Relaxed structures: Au4Ga3Sn3

One point defect at a time was put into Au4Ga3Sn3: Au-on-Sn antisite (site 1 of 3); Au vacancy (site 1 of 4). The perfect cell has 40 atoms. Its lattice was held, and the atoms relaxed.

A neutral Au-on-Sn antisite (site 1 of 3) in Au4Ga3Sn3 (P3m1), 40-atom cell, relaxed in r2SCAN:
{"group": "P3m1", "cell": {"a": 8.737, "c": 12.998}, "sites": [["Au", "1a", 0, 0, 0.0956], ["Au", "1a", 0, 0, 0.3046], ["Au", "1a", 0, 0, 0.5174], ["Au", "1b", "1/3", "2/3", 0], ["Au", "1b", "1/3", "2/3", 0.7788], ["Au", "3d", 0.3314, 0.1657, 0.9972], ["Au", "3d", 0.3337, 0.1669, 0.775], ["Au", "3d", 0.5002, 0.0003, 0.5096], ["Au", "3d", 0.5015, 0.003, 0.2878], ["Ga", "1a", 0, 0, 0.713], ["Ga", "1b", "1/3", "2/3", 0.2207], ["Ga", "1b", "1/3", "2/3", 0.5776], ["Ga", "3d", 0.0027, 0.5013, 0.7094], ["Ga", "3d", 0.3138, 0.1569, 0.2114], ["Ga", "3d", 0.3354, 0.1677, 0.5766], ["Sn", "1c", "2/3", "1/3", 0.3978], ["Sn", "1c", "2/3", "1/3", 0.8781], ["Sn", "3d", 0.1637, 0.3273, 0.8871], ["Sn", "3d", 0.1681, 0.3363, 0.403], ["Sn", "3d", 0.5011, 0.0022, 0.0791]]}

A neutral Au-on-Sn antisite (site 1 of 3) in Au4Ga3Sn3 (P3m1), 40-atom cell, relaxed in PBEsol:
{"group": "P3m1", "cell": {"a": 8.708, "c": 12.904}, "sites": [["Au", "1a", 0, 0, 0.0948], ["Au", "1a", 0, 0, 0.3045], ["Au", "1a", 0, 0, 0.5168], ["Au", "1b", "1/3", "2/3", 0.7792], ["Au", "1b", "1/3", "2/3", 0.9995], ["Au", "3d", 0.33, 0.165, 0.9973], ["Au", "3d", 0.3342, 0.1671, 0.7758], ["Au", "3d", 0.5002, 0.0004, 0.5088], ["Au", "3d", 0.5018, 0.0036, 0.288], ["Ga", "1a", 0, 0, 0.7137], ["Ga", "1b", "1/3", "2/3", 0.2212], ["Ga", "1b", "1/3", "2/3", 0.5769], ["Ga", "3d", 0.0023, 0.5012, 0.7099], ["Ga", "3d", 0.3136, 0.1568, 0.212], ["Ga", "3d", 0.3354, 0.1677, 0.5759], ["Sn", "1c", "2/3", "1/3", 0.3973], ["Sn", "1c", "2/3", "1/3", 0.8806], ["Sn", "3d", 0.1637, 0.3275, 0.8873], ["Sn", "3d", 0.1682, 0.3363, 0.4024], ["Sn", "3d", 0.5011, 0.0022, 0.0783]]}

A neutral Au vacancy (site 1 of 4) in Au4Ga3Sn3 (P3m1), 40-atom cell, relaxed in r2SCAN:
{"group": "P3m1", "cell": {"a": 8.737, "c": 12.998}, "sites": [["Au", "1a", 0, 0, 0.2883], ["Au", "1a", 0, 0, 0.5138], ["Au", "1b", "1/3", "2/3", 0.78], ["Au", "3d", 0.0023, 0.5012, 0.5115], ["Au", "3d", 0.3349, 0.1675, 0.7794], ["Au", "3d", 0.3425, 0.1712, 0.0076], ["Au", "3d", 0.5025, 0.0049, 0.2866], ["Ga", "1a", 0, 0, 0.7145], ["Ga", "1b", "1/3", "2/3", 0.2253], ["Ga", "1b", "1/3", "2/3", 0.5782], ["Ga", "3d", 0.3335, 0.1667, 0.5791], ["Ga", "3d", 0.3428, 0.1714, 0.2138], ["Ga", "3d", 0.5002, 0.0003, 0.7116], ["Sn", "1a", 0, 0, 0.0789], ["Sn", "1c", "2/3", "1/3", 0.4048], ["Sn", "1c", "2/3", "1/3", 0.8914], ["Sn", "3d", 0.0494, 0.5247, 0.0712], ["Sn", "3d", 0.1659, 0.3318, 0.3985], ["Sn", "3d", 0.1689, 0.3379, 0.8798]]}

A neutral Au vacancy (site 1 of 4) in Au4Ga3Sn3 (P3m1), 40-atom cell, relaxed in PBEsol:
{"group": "P3m1", "cell": {"a": 8.708, "c": 12.904}, "sites": [["Au", "1a", 0, 0, 0.2876], ["Au", "1a", 0, 0, 0.5122], ["Au", "1b", "1/3", "2/3", 0.7817], ["Au", "3d", 0.0022, 0.5011, 0.5105], ["Au", "3d", 0.3348, 0.1674, 0.7799], ["Au", "3d", 0.3433, 0.1717, 0.0065], ["Au", "3d", 0.5026, 0.0052, 0.2869], ["Ga", "1a", 0, 0, 0.7143], ["Ga", "1b", "1/3", "2/3", 0.2305], ["Ga", "1b", "1/3", "2/3", 0.5779], ["Ga", "3d", 0.3335, 0.1667, 0.5784], ["Ga", "3d", 0.3426, 0.1713, 0.2137], ["Ga", "3d", 0.5, 0, 0.7121], ["Sn", "1a", 0, 0, 0.0769], ["Sn", "1c", "2/3", "1/3", 0.404], ["Sn", "1c", "2/3", "1/3", 0.8916], ["Sn", "3d", 0.0533, 0.5267, 0.0703], ["Sn", "3d", 0.1654, 0.3307, 0.3987], ["Sn", "3d", 0.1688, 0.3375, 0.8815]]}
